Relaxed structures from a DFT study of Rh(cyclo[CCH2CH2CHCHCH2CH2CH]) adsorbed on Rh(211)

They can include metastable forms and reference structures, such as a clean host or a free molecule. Learned potentials proposed many of the starting structures, and made any amorphous part.

A slab (C8H11Rh73), relaxed in rev-vdW-DF2 with the first 36 atoms held:
92
Lattice="10.4379 0 0 -2.0876 10.227 0 0 0 27.5" pbc="T T F"
Rh 9.394 0.852 6
Rh 7.307 2.557 6
Rh 5.219 4.261 6
Rh 3.131 5.966 6
Rh 1.044 7.67 6
Rh -1.044 9.375 6
Rh 3.479 0 6.778
Rh 1.392 1.704 6.778
Rh -0.696 3.409 6.778
Rh 7.654 5.114 6.778
Rh 5.567 6.818 6.778
Rh 3.479 8.523 6.778
Rh 5.915 0.852 7.556
Rh 3.827 2.557 7.556
Rh 1.74 4.261 7.556
Rh -0.348 5.966 7.556
Rh 8.002 7.67 7.556
Rh 5.915 9.375 7.556
Rh 0 0 8.334
Rh 8.35 1.704 8.334
Rh 6.263 3.409 8.334
Rh 4.175 5.114 8.334
Rh 2.088 6.818 8.334
Rh 0 8.523 8.334
Rh 2.436 0.852 9.112
Rh 0.348 2.557 9.112
Rh 8.698 4.261 9.112
Rh 6.611 5.966 9.112
Rh 4.523 7.67 9.112
Rh 2.436 9.375 9.112
Rh 6.959 0 9.89
Rh 4.871 1.704 9.89
Rh 2.783 3.409 9.89
Rh 0.696 5.114 9.89
Rh -1.392 6.818 9.89
Rh 6.959 8.523 9.89
Rh 7.301 2.536 10.645
Rh 9.385 0.838 10.655
Rh 5.206 4.247 10.655
Rh 3.116 5.953 10.656
Rh 1.028 7.659 10.656
Rh -1.048 9.368 10.653
Rh 1.377 1.687 11.403
Rh 9.725 3.385 11.409
Rh 7.634 5.088 11.407
Rh 5.553 6.798 11.405
Rh 3.459 8.503 11.404
Rh 1.377 10.209 11.406
Rh 5.915 0.85 12.173
Rh 3.825 2.553 12.188
Rh 1.741 4.258 12.184
Rh -0.35 5.958 12.184
Rh 8.005 7.675 12.175
Rh 5.914 9.379 12.183
Rh -0.001 0.004 13.043
Rh 8.336 1.705 13.032
Rh 6.264 3.405 13.007
Rh 4.154 5.147 13.011
Rh 2.082 6.813 13.031
Rh -0.003 8.525 13.046
Rh 2.423 0.833 13.7
Rh 0.347 2.553 13.696
Rh 8.694 4.249 13.717
Rh 6.603 5.956 13.748
Rh 4.512 7.683 13.704
Rh 2.429 9.379 13.704
Rh 0.66 5.078 14.423
Rh 9.009 6.771 14.416
Rh 6.919 8.479 14.415
Rh 4.838 10.192 14.423
Rh 4.847 1.655 14.54
Rh 2.738 3.355 14.512
Rh 5.208 4.166 15.232
C 4.528 2.557 16.331
H 4.503 6.5 16.348
H 2.31 5.612 16.447
C 3.074 2.733 16.495
H 2.533 1.775 16.605
C 4.392 5.504 16.799
H 6.445 2.008 17.143
H 6.502 5.478 17.105
C 5.583 4.895 17.238
C 2.981 5.212 17.237
C 5.47 2.368 17.505
C 2.58 3.756 17.518
H 1.48 3.703 17.561
H 2.765 5.822 18.137
H 5.072 1.605 18.2
C 5.666 3.735 18.221
H 2.938 3.441 18.517
H 6.65 3.745 18.712
H 4.916 3.863 19.016

A slab (C8H11Rh73), relaxed in rev-vdW-DF2 with the first 36 atoms held:
92
Lattice="10.4379 0 0 -2.0876 10.227 0 0 0 27.5" pbc="T T F"
Rh 9.394 0.852 6
Rh 7.307 2.557 6
Rh 5.219 4.261 6
Rh 3.131 5.966 6
Rh 1.044 7.67 6
Rh -1.044 9.375 6
Rh 3.479 0 6.778
Rh 1.392 1.704 6.778
Rh -0.696 3.409 6.778
Rh 7.654 5.114 6.778
Rh 5.567 6.818 6.778
Rh 3.479 8.523 6.778
Rh 5.915 0.852 7.556
Rh 3.827 2.557 7.556
Rh 1.74 4.261 7.556
Rh -0.348 5.966 7.556
Rh 8.002 7.67 7.556
Rh 5.915 9.375 7.556
Rh 0 0 8.334
Rh 8.35 1.704 8.334
Rh 6.263 3.409 8.334
Rh 4.175 5.114 8.334
Rh 2.088 6.818 8.334
Rh 0 8.523 8.334
Rh 2.436 0.852 9.112
Rh 0.348 2.557 9.112
Rh 8.698 4.261 9.112
Rh 6.611 5.966 9.112
Rh 4.523 7.67 9.112
Rh 2.436 9.375 9.112
Rh 6.959 0 9.89
Rh 4.871 1.704 9.89
Rh 2.783 3.409 9.89
Rh 0.696 5.114 9.89
Rh -1.392 6.818 9.89
Rh 6.959 8.523 9.89
Rh 3.128 5.945 10.639
Rh -1.063 9.368 10.638
Rh 9.381 0.842 10.658
Rh 7.301 2.548 10.654
Rh 5.212 4.243 10.653
Rh 1.026 7.66 10.657
Rh 1.373 1.681 11.401
Rh 9.727 3.388 11.406
Rh 7.641 5.089 11.401
Rh 5.55 6.793 11.4
Rh 3.454 8.497 11.403
Rh 1.375 10.2 11.405
Rh 5.917 0.85 12.176
Rh 3.824 2.555 12.185
Rh 1.742 4.266 12.186
Rh -0.346 5.96 12.187
Rh 8.009 7.663 12.177
Rh 5.91 9.376 12.176
Rh 6.261 3.409 13.043
Rh 4.166 5.114 13.021
Rh 2.086 6.816 13.008
Rh -0.012 8.544 13.046
Rh 8.349 10.22 13.031
Rh 8.349 1.706 13.052
Rh 2.425 0.849 13.704
Rh 0.341 2.542 13.704
Rh 8.683 4.255 13.711
Rh 6.604 5.953 13.699
Rh 4.53 7.654 13.701
Rh 2.436 9.358 13.743
Rh 4.84 1.657 14.414
Rh 2.767 3.349 14.425
Rh 8.997 6.809 14.429
Rh 6.919 8.479 14.413
Rh 4.84 10.175 14.419
Rh 0.685 5.022 14.497
Rh 1.003 7.636 15.264
H 3.291 6.323 15.764
C 1.249 5.79 16.262
C 2.458 6.499 16.456
H 0.903 9.927 16.668
H -1.062 8.578 16.784
H -0.596 4.976 16.988
C 1.041 8.893 17.006
C -0.124 8.091 17.076
H 3.107 9.267 17.281
C 0.255 5.549 17.385
C 2.799 7.182 17.77
C 2.33 8.653 17.766
H 3.889 7.15 17.923
C -0.271 6.881 17.992
H 0.725 4.916 18.16
H -1.335 6.756 18.241
H 2.347 6.63 18.61
H 2.234 9.032 18.803
H 0.249 7.087 18.942

A slab (C8H11Rh73), relaxed in rev-vdW-DF2 with the first 36 atoms held:
92
Lattice="10.4379 0 0 -2.0876 10.227 0 0 0 27.5" pbc="T T F"
Rh 9.394 0.852 6
Rh 7.307 2.557 6
Rh 5.219 4.261 6
Rh 3.131 5.966 6
Rh 1.044 7.67 6
Rh -1.044 9.375 6
Rh 3.479 0 6.778
Rh 1.392 1.704 6.778
Rh -0.696 3.409 6.778
Rh 7.654 5.114 6.778
Rh 5.567 6.818 6.778
Rh 3.479 8.523 6.778
Rh 5.915 0.852 7.556
Rh 3.827 2.557 7.556
Rh 1.74 4.261 7.556
Rh -0.348 5.966 7.556
Rh 8.002 7.67 7.556
Rh 5.915 9.375 7.556
Rh 0 0 8.334
Rh 8.35 1.704 8.334
Rh 6.263 3.409 8.334
Rh 4.175 5.114 8.334
Rh 2.088 6.818 8.334
Rh 0 8.523 8.334
Rh 2.436 0.852 9.112
Rh 0.348 2.557 9.112
Rh 8.698 4.261 9.112
Rh 6.611 5.966 9.112
Rh 4.523 7.67 9.112
Rh 2.436 9.375 9.112
Rh 6.959 0 9.89
Rh 4.871 1.704 9.89
Rh 2.783 3.409 9.89
Rh 0.696 5.114 9.89
Rh -1.392 6.818 9.89
Rh 6.959 8.523 9.89
Rh 7.287 2.55 10.639
Rh -1.047 9.353 10.639
Rh 9.376 0.842 10.657
Rh 5.206 4.251 10.659
Rh 3.126 5.957 10.654
Rh 1.037 7.652 10.653
Rh 1.366 1.68 11.402
Rh 9.726 3.383 11.406
Rh 7.635 5.091 11.404
Rh 5.551 6.798 11.405
Rh 3.465 8.498 11.402
Rh 1.375 10.203 11.399
Rh 5.923 0.844 12.176
Rh 3.823 2.558 12.175
Rh 1.742 4.261 12.176
Rh -0.351 5.965 12.185
Rh 8.003 7.675 12.186
Rh 5.915 9.369 12.19
Rh -0.001 0.002 13.006
Rh 8.342 1.726 13.046
Rh 6.262 3.402 13.032
Rh 2.086 6.817 13.043
Rh -0.01 8.523 13.019
Rh 4.174 5.115 13.051
Rh 2.441 0.837 13.698
Rh 0.35 2.545 13.748
Rh 8.687 4.257 13.706
Rh 6.602 5.956 13.705
Rh 4.508 7.66 13.713
Rh 2.425 9.361 13.696
Rh 4.828 1.661 14.41
Rh 2.754 3.358 14.418
Rh 0.663 5.067 14.415
Rh 9.026 6.759 14.425
Rh 4.818 10.21 14.428
Rh 6.94 8.434 14.511
Rh 9.379 0.798 15.264
H -0.885 9.583 15.672
C 7.51 9.199 16.284
C -1.677 9.866 16.38
H 7.193 1.839 16.552
C 8.012 1.203 16.913
H 9.321 2.897 16.927
H 4.605 9.753 16.959
H 1.739 1.028 17.249
C 9.25 1.833 17.174
H 6.095 8.023 17.402
C 6.58 9.009 17.469
C 5.492 10.107 17.52
C 0.895 0.407 17.591
C -0.19 1.315 18.202
H 7.18 8.995 18.395
H -0.781 9.943 18.353
H 7.234 0.027 18.562
H 0.294 2.175 18.689
H 9.701 0.783 18.996

A slab (C8H11Rh73), relaxed in rev-vdW-DF2 with the first 36 atoms held:
92
Lattice="10.4379 0 0 -2.0876 10.227 0 0 0 27.5" pbc="T T F"
Rh 9.394 0.852 6
Rh 7.307 2.557 6
Rh 5.219 4.261 6
Rh 3.131 5.966 6
Rh 1.044 7.67 6
Rh -1.044 9.375 6
Rh 3.479 0 6.778
Rh 1.392 1.704 6.778
Rh -0.696 3.409 6.778
Rh 7.654 5.114 6.778
Rh 5.567 6.818 6.778
Rh 3.479 8.523 6.778
Rh 5.915 0.852 7.556
Rh 3.827 2.557 7.556
Rh 1.74 4.261 7.556
Rh -0.348 5.966 7.556
Rh 8.002 7.67 7.556
Rh 5.915 9.375 7.556
Rh 0 0 8.334
Rh 8.35 1.704 8.334
Rh 6.263 3.409 8.334
Rh 4.175 5.114 8.334
Rh 2.088 6.818 8.334
Rh 0 8.523 8.334
Rh 2.436 0.852 9.112
Rh 0.348 2.557 9.112
Rh 8.698 4.261 9.112
Rh 6.611 5.966 9.112
Rh 4.523 7.67 9.112
Rh 2.436 9.375 9.112
Rh 6.959 0 9.89
Rh 4.871 1.704 9.89
Rh 2.783 3.409 9.89
Rh 0.696 5.114 9.89
Rh -1.392 6.818 9.89
Rh 6.959 8.523 9.89
Rh 7.293 2.547 10.643
Rh -1.05 9.364 10.648
Rh 9.383 0.841 10.657
Rh 5.206 4.249 10.652
Rh 3.123 5.955 10.657
Rh 1.037 7.657 10.652
Rh 1.364 1.683 11.416
Rh 9.725 3.373 11.411
Rh 7.64 5.088 11.398
Rh 5.547 6.792 11.399
Rh 3.459 8.497 11.397
Rh 1.374 10.208 11.398
Rh 5.922 0.848 12.182
Rh 3.821 2.559 12.177
Rh 1.716 4.238 12.192
Rh -0.345 5.963 12.171
Rh 7.992 7.675 12.18
Rh 5.904 9.37 12.173
Rh 8.343 1.699 13.046
Rh 6.261 3.399 13.025
Rh 4.173 5.116 13.04
Rh 2.089 6.813 13.043
Rh -0.001 8.517 13.032
Rh -2.062 10.202 13.005
Rh 2.451 0.84 13.7
Rh 8.678 4.276 13.692
Rh 6.598 5.938 13.693
Rh 4.514 7.665 13.697
Rh 2.423 9.361 13.701
Rh 0.35 2.57 13.894
Rh 4.851 1.658 14.415
Rh 2.802 3.387 14.425
Rh 0.666 5.133 14.426
Rh 9.003 6.788 14.41
Rh 6.918 8.489 14.418
Rh 4.828 10.192 14.442
Rh 9.344 0.734 15.301
H 8.304 3.193 15.619
C -0.074 2.508 15.876
H 2.137 0.537 16.221
C 9.007 2.64 16.277
H 1.962 2.829 16.544
H -1.617 9.084 16.489
C -1.879 10.1 16.812
C 1.045 2.288 16.877
C 1.391 0.791 17.002
C 9.37 0.068 17.387
H 6.633 9.416 17.446
H 7.399 2.387 17.624
C 8.496 2.462 17.691
H 0.776 2.737 17.848
H 1.889 0.591 17.972
H 8.71 3.36 18.303
C 9.053 1.191 18.367
H 9.961 1.429 18.944
H 8.316 0.825 19.097

A slab (C8H11Rh73), relaxed in rev-vdW-DF2 with the first 36 atoms held:
92
Lattice="10.4379 0 0 -2.0876 10.227 0 0 0 27.5" pbc="T T F"
Rh 9.394 0.852 6
Rh 7.307 2.557 6
Rh 5.219 4.261 6
Rh 3.131 5.966 6
Rh 1.044 7.67 6
Rh -1.044 9.375 6
Rh 3.479 0 6.778
Rh 1.392 1.704 6.778
Rh -0.696 3.409 6.778
Rh 7.654 5.114 6.778
Rh 5.567 6.818 6.778
Rh 3.479 8.523 6.778
Rh 5.915 0.852 7.556
Rh 3.827 2.557 7.556
Rh 1.74 4.261 7.556
Rh -0.348 5.966 7.556
Rh 8.002 7.67 7.556
Rh 5.915 9.375 7.556
Rh 0 0 8.334
Rh 8.35 1.704 8.334
Rh 6.263 3.409 8.334
Rh 4.175 5.114 8.334
Rh 2.088 6.818 8.334
Rh 0 8.523 8.334
Rh 2.436 0.852 9.112
Rh 0.348 2.557 9.112
Rh 8.698 4.261 9.112
Rh 6.611 5.966 9.112
Rh 4.523 7.67 9.112
Rh 2.436 9.375 9.112
Rh 6.959 0 9.89
Rh 4.871 1.704 9.89
Rh 2.783 3.409 9.89
Rh 0.696 5.114 9.89
Rh -1.392 6.818 9.89
Rh 6.959 8.523 9.89
Rh 9.383 0.841 10.657
Rh 7.302 2.553 10.652
Rh 5.21 4.244 10.655
Rh 3.122 5.949 10.656
Rh 1.031 7.655 10.654
Rh -1.062 9.364 10.651
Rh 1.37 1.683 11.412
Rh 9.725 3.39 11.404
Rh 7.637 5.093 11.402
Rh 5.553 6.794 11.398
Rh 3.456 8.501 11.401
Rh 1.371 10.204 11.406
Rh 5.917 0.855 12.171
Rh 3.821 2.552 12.181
Rh 1.743 4.262 12.176
Rh -0.351 5.965 12.179
Rh 8.013 7.656 12.199
Rh 5.916 9.377 12.175
Rh 10.434 0.001 13.036
Rh 8.351 1.706 13.043
Rh 6.262 3.406 13.047
Rh 4.169 5.105 13.036
Rh 2.114 6.802 13.017
Rh -0.001 8.535 13.009
Rh 2.423 0.846 13.72
Rh 0.341 2.57 13.708
Rh 8.68 4.248 13.702
Rh 6.594 5.958 13.697
Rh 4.527 7.661 13.692
Rh 2.413 9.357 13.74
Rh 4.833 1.655 14.414
Rh 2.755 3.366 14.417
Rh 6.897 8.493 14.414
Rh 4.827 10.182 14.41
Rh 0.648 5.066 14.506
Rh 8.992 6.823 14.457
Rh 0.979 7.746 15.329
H 3.514 8.305 16.25
C 0.671 5.888 16.321
H 8.957 6.33 16.283
H 3.634 5.926 16.368
C -0.45 6.721 16.616
C 2.68 7.78 16.734
H 1.702 9.654 17.017
H 2.009 4.43 17.16
C 2.994 6.366 17.152
C 1.622 8.579 17.216
C 1.739 5.488 17.318
H -1.354 8.349 17.636
C -0.628 7.554 17.877
H 3.596 6.361 18.082
H 1.326 5.55 18.339
C 0.692 8.186 18.357
H -1.088 6.946 18.68
H 0.459 9.084 18.948
H 1.219 7.5 19.038
